Relaxed surfaces of Zr4Zn2O (Fd-3m)

Miller indices refer to the conventional cell with roughly a = 12.5 Å. A slab's termination, or an adsorbate's site, needn't be the most stable one. Unless it was free, the lattice is the bulk crystal's, which may come from another functional.

A (111) slab (8 O, 16 Zn and 32 Zr atoms), relaxed in r2SCAN with the first 21 atoms held:
56
Lattice="8.7912 0 0 -4.3956 7.6134 0 0 0 27.7398" pbc="T T F"
Zr 2.198 1.269 11.517
O 6.593 1.269 11.517
Zr 0 5.076 11.517
Zr 4.396 5.076 11.517
Zn -2.198 6.345 12.563
Zr 4.971 0.332 12.884
Zr 8.216 0.332 12.884
Zr 6.593 3.143 12.884
Zn 0.611 2.891 13.062
Zn 3.785 2.891 13.062
Zn 2.198 5.639 13.062
Zr 2.198 0.605 14.678
Zr -0.575 5.408 14.678
Zr 4.971 5.408 14.678
O 0 0 15.106
O 4.396 0 15.106
O -2.198 3.807 15.106
Zr 2.198 3.807 15.106
Zr -0.575 2.206 15.533
Zr 4.971 2.206 15.533
Zr 2.198 7.009 15.533
Zr 5.041 0.373 7.59
Zr 8.146 0.373 7.59
Zr 6.593 3.061 7.59
Zr -2.198 6.345 7.694
O -0.034 2.518 7.948
O 4.43 2.518 7.948
O 2.198 6.384 7.948
Zr 2.198 1.858 8.314
Zr 0.51 4.781 8.314
Zr 3.886 4.781 8.314
Zn -2.198 4.58 9.899
Zn -3.726 7.227 9.899
Zn -0.67 7.227 9.899
Zr -0.556 2.217 10.171
Zr 4.952 2.217 10.171
Zr 2.198 6.987 10.171
Zn 2.198 3.807 10.358
Zn 2.198 1.961 17.126
Zn 0.6 4.729 17.126
Zn 3.796 4.729 17.126
Zr -2.198 4.47 17.317
Zr -3.821 7.282 17.317
Zr -0.575 7.282 17.317
Zn 6.593 1.269 17.686
O -2.198 6.345 18.619
Zr 0.105 2.598 18.766
Zr 4.291 2.598 18.766
Zr 2.198 6.223 18.766
Zr 2.198 0.566 19.959
Zr -0.609 5.427 19.959
Zr 5.004 5.427 19.959
Zn 2.198 3.807 20.154
Zn 5.219 0.476 20.323
Zn 7.968 0.476 20.323
Zn 6.593 2.856 20.323

A (110) slab (12 O, 24 Zn and 48 Zr atoms), relaxed in r2SCAN with the first 28 atoms held:
84
Lattice="8.7912 0 0 0 12.4327 0 0 0 26.6001" pbc="T T F"
O 0 0 11.896
O 4.396 0 11.896
Zr 6.593 0.741 11.896
Zn 5.007 3.54 11.896
Zn 8.18 3.54 11.896
Zr 2.198 3.849 11.896
Zr 0 6.216 11.896
Zr 4.396 6.216 11.896
Zr 6.593 8.584 11.896
Zn 0.611 8.892 11.896
Zn 3.785 8.892 11.896
Zr 2.198 11.692 11.896
Zr 0.575 1.554 13.518
Zr 3.821 1.554 13.518
Zn 6.593 5.784 13.482
Zn 2.198 6.648 13.482
Zr 4.971 10.879 13.518
Zr 8.216 10.879 13.518
O 2.198 3.108 14.093
Zr 6.593 3.108 14.093
Zr 2.198 9.325 14.093
O 6.593 9.325 14.093
Zn 6.593 0.432 14.704
Zr 0.575 4.662 14.668
Zr 3.821 4.662 14.668
Zr 4.971 7.77 14.668
Zr 8.216 7.77 14.668
Zn 2.198 12.001 14.704
Zn 5.077 2.714 7.361
Zn 8.11 2.714 7.361
Zn 0.682 9.718 7.361
Zn 3.714 9.718 7.361
Zr 0 0 7.563
Zr 4.396 0 7.563
Zr 2.198 2.259 7.649
Zr 6.593 5.561 7.564
Zr 2.198 6.872 7.564
Zr 6.593 10.174 7.649
O 0 6.216 7.747
O 4.396 6.216 7.747
Zn 6.593 0.458 9.067
Zr 0.558 4.648 9.106
Zr 3.838 4.648 9.106
Zr 4.953 7.785 9.106
Zr 8.234 7.785 9.106
Zn 2.198 11.975 9.067
Zr 6.593 3.17 9.609
Zr 2.198 9.263 9.609
O 2.198 3.088 9.742
O 6.593 9.345 9.742
Zr 0.575 1.538 10.286
Zr 3.821 1.538 10.286
Zn 6.593 5.805 10.316
Zn 2.198 6.628 10.316
Zr 4.97 10.895 10.286
Zr 8.216 10.895 10.286
Zr 2.198 2.344 16.288
Zn 5.02 2.686 16.282
Zn 8.167 2.686 16.282
Zr 6.593 5.477 16.336
O 0 6.216 16.264
O 4.396 6.216 16.264
Zr 2.198 6.956 16.336
Zn 0.624 9.747 16.282
Zn 3.772 9.747 16.282
Zr 6.593 10.089 16.288
Zr 0 0 16.398
Zr 4.396 0 16.398
Zr 0.585 4.657 17.887
Zr 3.811 4.657 17.887
Zr 4.981 7.776 17.887
Zr 8.206 7.776 17.887
Zn 6.593 0.336 18.318
Zn 2.198 12.097 18.318
Zr 6.593 3.006 18.504
O 2.198 3.16 18.473
O 6.593 9.272 18.473
Zr 2.198 9.427 18.504
Zr 0.509 1.723 18.905
Zr 3.886 1.723 18.905
Zr 4.905 10.71 18.905
Zr 8.282 10.71 18.905
Zn 6.593 5.682 19.008
Zn 2.198 6.751 19.008

A (311) slab (12 O, 24 Zn and 48 Zr atoms), relaxed in r2SCAN with the first 28 atoms held:
84
Lattice="8.7912 0 0 -4.3956 14.5786 0 0 0 25.4642" pbc="T T F"
Zn -2.198 10.528 11.249
Zr 0.575 0.805 11.342
Zr 3.821 0.805 11.342
Zr 2.198 13.569 11.385
Zn -0.611 3.792 11.509
Zn 5.007 3.792 11.509
Zr 2.198 3.66 11.788
O 2.198 5.964 12.055
Zr 6.593 5.964 12.055
O 0 13.253 12.055
O 4.396 13.253 12.055
Zr 2.198 8.268 12.323
Zn -0.611 8.136 12.602
Zn 5.007 8.136 12.602
Zr -2.198 12.937 12.726
Zr 0.575 11.123 12.769
Zr 3.821 11.123 12.769
Zn 6.593 1.4 12.862
Zn 2.198 1.031 13.644
Zr 0.575 5.821 13.706
Zr 3.821 5.821 13.706
Zr 0 2.651 13.93
Zr 4.396 2.651 13.93
Zr -2.198 9.94 13.93
O 2.198 9.94 13.93
Zn 6.593 4.27 14.216
Zr 0.575 14.058 14.153
Zr 3.821 14.058 14.153
Zn 6.593 2.242 7.611
Zr -0.585 7.363 7.727
Zr 4.981 7.363 7.727
Zn 0.912 10.197 7.738
Zn 3.484 10.197 7.738
Zr 2.198 5.419 7.962
Zr -2.198 10.242 8.234
Zr 2.198 12.666 8.343
O 0.025 5.245 8.389
O 4.371 5.245 8.389
O -2.198 12.467 8.577
Zr 2.198 0.084 8.695
Zn 4.993 0.294 8.743
Zn 8.194 0.294 8.743
Zn 2.198 8.03 8.746
Zr 6.593 4.858 8.929
Zr 0.573 3.111 9.03
Zr 3.823 3.111 9.03
Zn -2.198 7.648 9.908
Zr -0.505 12.441 9.926
Zr 4.9 12.441 9.926
O 2.198 1.926 10.127
Zr 6.593 1.984 10.188
Zr 0.055 9.257 10.162
Zr 4.341 9.257 10.162
Zr 0.573 6.119 10.444
Zr 3.822 6.119 10.444
Zn 2.198 10.956 10.432
Zn 2.198 3.85 15.086
Zr 6.593 6.947 15.094
Zr 0.599 8.792 15.131
Zr 3.797 8.792 15.131
Zn -0.614 11.728 15.308
Zn 5.01 11.728 15.308
Zr 2.198 11.637 15.438
O -0.022 6.632 15.745
O 4.418 6.632 15.745
Zr -2.198 13.938 15.802
O 2.198 13.903 15.751
Zr 6.593 1.691 16.126
Zr 2.198 6.325 16.33
Zn 0.744 1.678 16.511
Zn 3.652 1.678 16.511
Zr -0.574 4.509 16.572
Zr 4.969 4.509 16.572
Zn -2.198 9.428 16.742
O 6.593 3.417 17.259
Zr 0.568 13.657 17.283
Zr 3.828 13.657 17.283
Zr 0.353 10.57 17.64
Zr 4.042 10.57 17.64
Zn -2.198 11.92 17.655
Zr 2.198 3.742 17.805
Zr -0.497 7.39 17.757
Zr 4.892 7.39 17.757
Zn 2.198 8.566 17.802

A (100) slab (8 O, 16 Zn and 32 Zr atoms), relaxed in r2SCAN:
56
Lattice="8.7912 0 0 0 8.7912 0 0 0 27.4327" pbc="T T F"
Zr 5.11 0 7.631
Zn 2.568 1.287 7.903
O 0.078 4.396 7.92
Zn 2.568 7.505 7.903
Zr 2.075 4.396 8.443
Zr 8.086 2.814 9.013
Zr 8.086 5.977 9.013
Zn 0.439 0 9.093
Zr 4.94 2.69 9.158
Zr 4.94 6.101 9.158
Zn 3.872 0 10.068
Zr 6.647 0 10.066
Zr 2.013 2.016 10.519
Zr 2.013 6.776 10.519
O 6.572 2.224 10.674
O 6.572 6.567 10.674
Zn 3.589 4.396 10.964
Zn 0.635 4.396 11.084
Zr 6.557 4.396 11.363
Zr 8.207 1.618 12.147
Zr 8.207 7.173 12.147
Zr 4.906 1.631 12.176
Zr 4.906 7.16 12.176
Zr 2.175 0 13.09
Zn 2.127 2.811 13.213
Zn 2.127 5.981 13.213
O 4.358 0 13.717
O 8.753 0 13.715
Zr 4.329 4.396 13.664
Zr 8.724 4.396 13.769
Zn 6.523 2.811 14.219
Zn 6.523 5.981 14.219
Zr 6.57 0 14.342
Zr 0.511 1.631 15.257
Zr 3.811 1.618 15.286
Zr 0.511 7.16 15.257
Zr 3.811 7.173 15.286
Zr 2.161 4.396 16.069
Zn 5.03 4.396 16.349
Zn 7.984 4.396 16.469
O 2.176 2.224 16.759
O 2.176 6.567 16.759
Zr 6.409 2.016 16.914
Zr 6.409 6.776 16.914
Zr 2.252 0 17.366
Zn 8.267 0 17.364
Zn 4.834 0 18.339
Zr 0.544 2.69 18.274
Zr 0.544 6.101 18.274
Zr 3.69 2.814 18.419
Zr 3.69 5.977 18.419
Zr 6.47 4.396 18.989
Zn 6.964 1.287 19.53
O 4.474 4.396 19.512
Zn 6.964 7.505 19.53
Zr 0.715 0 19.802

A (211) slab (20 O, 40 Zn and 80 Zr atoms), relaxed in r2SCAN with the first 52 atoms held:
140
Lattice="8.7912 0 0 0 21.5341 0 0 0 27.6891" pbc="T T F"
Zr 0.575 6.75 11.639
Zr 3.821 6.75 11.639
Zr 0.575 12.134 11.639
Zr 3.821 12.134 11.639
Zn 0.611 19.49 11.659
Zn 3.785 19.49 11.659
Zn 6.593 5.134 11.87
Zr 6.593 13.928 11.912
Zr 6.593 19.312 11.912
Zr 2.198 0 12.576
O 6.593 0 12.576
Zn 2.198 4.635 12.576
O 2.198 10.767 12.576
Zr 6.593 10.767 12.576
Zn 2.198 16.899 12.576
Zr 6.593 2.222 13.24
Zr 6.593 7.606 13.24
Zn 6.593 16.4 13.281
Zn 0.611 2.044 13.492
Zn 3.785 2.044 13.492
Zr 0.575 9.4 13.513
Zr 3.821 9.4 13.513
Zr 0.575 14.784 13.513
Zr 3.821 14.784 13.513
O 0 7.178 13.845
O 4.396 7.178 13.845
Zr 0 17.945 13.845
Zr 4.396 17.945 13.845
Zr 4.971 4.956 14.177
Zr 8.216 4.956 14.177
Zn 5.007 12.312 14.197
Zn 8.18 12.312 14.197
Zr 4.971 21.106 14.177
Zr 8.216 21.106 14.177
Zr 2.198 6.75 14.449
Zr 2.198 12.134 14.449
Zn 2.198 19.49 14.408
Zr 2.198 3.589 15.113
O 6.593 3.589 15.113
Zn 6.593 9.721 15.113
O 2.198 14.356 15.113
Zr 6.593 14.356 15.113
Zn 6.593 18.991 15.113
Zr 2.198 0.428 15.777
Zn 2.198 9.222 15.819
Zr 2.198 16.578 15.777
Zn 5.007 16.4 16.03
Zn 8.18 16.4 16.03
Zr 4.971 2.222 16.05
Zr 8.216 2.222 16.05
Zr 4.971 7.606 16.05
Zr 8.216 7.606 16.05
Zn 2.198 9.508 7.196
Zr 6.593 3.258 7.428
O 6.593 14.559 7.897
Zr 6.593 0.369 8.34
Zr 6.593 16.551 8.325
Zr 0.391 2.154 8.436
Zr 4.005 2.154 8.436
Zn 0.82 16.396 8.468
Zn 3.576 16.396 8.468
Zr 0.539 7.757 8.617
Zr 3.856 7.757 8.617
Zn 6.593 9.437 8.634
O 4.41 21.482 8.799
O 8.777 21.482 8.799
Zn 4.98 5.029 8.863
Zn 8.207 5.029 8.863
Zr 0.32 10.782 8.863
Zr 4.076 10.782 8.863
Zn 2.198 12.795 8.897
Zr 5.003 19.36 9.146
Zr 8.184 19.36 9.146
Zr 5.044 13.936 9.173
Zr 8.143 13.936 9.173
Zr 2.198 4.916 9.45
Zr 2.198 21.037 9.377
Zn 6.593 2.548 10.03
Zr 6.593 7.096 10.029
Zn 6.593 11.677 9.972
Zr 2.198 18.072 9.991
O 2.198 7.158 10.056
O 6.593 17.96 10.051
Zn 2.198 2.01 10.613
Zr 2.198 14.814 10.688
Zr 2.198 9.349 10.821
Zn 5.028 9.223 10.931
Zn 8.158 9.223 10.931
Zr 4.941 16.599 10.933
Zr 8.246 16.599 10.933
Zr 4.949 0.436 11.017
Zr 8.237 0.436 11.017
Zr 0.011 3.596 11.259
Zr 4.385 3.596 11.259
O 4.419 14.36 11.295
O 8.768 14.36 11.295
O 0.007 21.514 16.385
O 4.389 21.514 16.385
Zr 0.043 10.798 16.467
Zr 4.353 10.798 16.467
Zr 0.581 13.906 16.68
Zr 3.815 13.906 16.68
Zr 0.554 19.271 16.689
Zr 3.841 19.271 16.689
Zn 0.586 5.094 16.771
Zn 3.81 5.094 16.771
Zn 6.593 12.367 16.919
Zr 6.593 4.94 16.992
Zr 6.593 21.077 16.981
Zr 2.198 7.191 17.579
O 6.593 7.223 17.627
O 2.198 17.979 17.617
Zn 2.198 2.61 17.735
Zr 6.593 17.934 17.742
Zn 2.198 11.678 18.175
Zr 6.593 14.863 18.308
Zn 6.593 2.005 18.364
Zr 6.593 9.52 18.365
Zr 0.515 0.375 18.547
Zr 3.881 0.375 18.547
Zr 0.59 16.598 18.54
Zr 3.806 16.598 18.54
Zn 0.826 9.365 18.72
Zn 3.569 9.365 18.72
O 0.004 14.422 18.887
O 4.392 14.422 18.887
Zr 4.553 3.594 18.97
Zr 8.633 3.594 18.97
Zn 2.198 4.998 19.11
Zr 4.896 6.72 19.061
Zr 8.291 6.72 19.061
Zr 4.992 12.227 19.183
Zr 8.194 12.227 19.183
Zr 2.198 14.186 19.272
Zr 2.198 19.409 19.359
Zn 4.988 19.398 19.383
Zn 8.199 19.398 19.383
O 6.593 11.077 19.813
Zr 6.593 21.49 19.996
Zn 6.593 4.971 20.338

A (331) slab (16 O, 32 Zn and 64 Zr atoms), relaxed in r2SCAN with the first 41 atoms held:
112
Lattice="8.7912 0 0 4.3956 19.1601 0 0 0 26.3615" pbc="T T F"
Zn 3.785 8.655 11.334
Zn 9.402 8.655 11.334
Zr 0.575 1.14 11.438
Zr 3.821 1.14 11.438
Zr 6.593 8.355 11.405
Zr 3.821 13.986 11.745
Zr 9.366 13.986 11.745
Zr 4.396 6.051 11.948
Zr 8.791 6.051 11.948
Zr 6.593 15.631 11.948
O 10.989 15.631 11.948
Zr 9.366 17.275 12.152
Zr 12.612 17.275 12.152
Zr 2.198 3.746 12.491
Zr 4.971 10.961 12.458
Zr 8.216 10.961 12.458
Zn 5.007 3.446 12.562
Zn 8.18 3.446 12.562
Zr 6.593 0.721 13.205
Zn 6.593 13.166 13.157
O 0 0 13.374
O 4.396 0 13.374
Zn 2.198 6.835 13.394
Zr 2.198 9.58 13.374
O 6.593 9.58 13.374
Zn 10.989 12.325 13.355
Zr 6.593 18.439 13.544
Zn 6.593 5.994 13.592
Zn 5.007 15.714 14.187
Zn 8.18 15.714 14.187
Zr 4.971 8.199 14.291
Zr 8.216 8.199 14.291
Zr 10.989 15.414 14.257
Zr 0.575 1.885 14.597
Zr 3.821 1.885 14.597
O 2.198 3.529 14.801
Zr 6.593 3.529 14.801
Zr 4.396 13.11 14.801
Zr 8.791 13.11 14.801
Zr 3.821 5.174 15.004
Zr 9.366 5.174 15.004
Zr 2.198 5.571 7.64
Zn 6.593 11.901 7.725
Zr 6.593 14.514 7.73
Zr 6.593 4.407 7.903
O 4.41 5.159 7.878
O 8.777 5.159 7.878
Zn 10.989 10.906 8.008
O 10.989 14.38 8.052
Zn 6.593 17.192 8.201
Zn 5.083 1.691 8.289
Zn 8.104 1.691 8.289
Zr 3.819 13.256 8.644
Zr 9.368 13.256 8.644
Zr 2.198 1.155 8.708
Zr 4.923 6.968 8.939
Zr 8.264 6.968 8.939
Zr 2.198 8.384 9.024
O 6.593 8.556 9.119
Zr 4.279 18.259 9.138
Zr 8.908 18.259 9.138
Zr 4.988 10.168 9.287
Zr 8.199 10.168 9.287
Zr 3.848 3.89 9.608
Zr 9.339 3.89 9.608
Zr 10.989 15.787 9.633
Zn 5.035 15.603 9.68
Zn 8.152 15.603 9.68
Zr 6.593 12.766 10.32
Zr 6.593 2.586 10.411
Zn 2.198 6.051 10.357
O 2.198 2.525 10.542
Zn 6.593 5.323 10.497
O 4.405 12.085 10.519
O 8.782 12.085 10.519
Zr 10.989 11.34 10.641
Zn 10.989 19.008 10.591
Zn 6.593 18.117 10.72
Zr 6.593 10.782 15.347
Zr 9.355 18.035 15.3
Zr 12.623 18.035 15.3
Zn 3.736 10.484 15.47
Zn 9.451 10.484 15.47
Zr 2.198 7.841 16.049
Zn 6.593 1.079 16.055
Zn 2.198 0.156 16.24
O 4.354 7.032 16.193
O 8.833 7.032 16.193
O 10.989 16.682 16.164
Zr 6.593 16.532 16.252
Zr 6.593 6.356 16.372
Zn 6.593 13.806 16.587
Zn 10.989 13.028 16.745
Zr 3.825 15.304 17.016
Zr 9.361 15.304 17.016
Zr 2.198 3.368 17.061
Zn 5.152 3.636 17.136
Zn 8.035 3.636 17.136
Zr 4.992 8.873 17.401
Zr 8.195 8.873 17.401
Zr 4.366 1.039 17.61
Zr 8.821 1.039 17.61
O 6.593 10.448 17.687
Zr 4.919 11.963 17.736
Zr 8.268 11.963 17.736
Zr 10.989 10.51 17.789
Zr 3.743 5.851 18.023
Zr 9.444 5.851 18.023
Zr 10.989 17.915 18.069
Zn 5.063 17.61 18.297
Zn 8.124 17.61 18.297
Zn 2.198 7.99 18.824
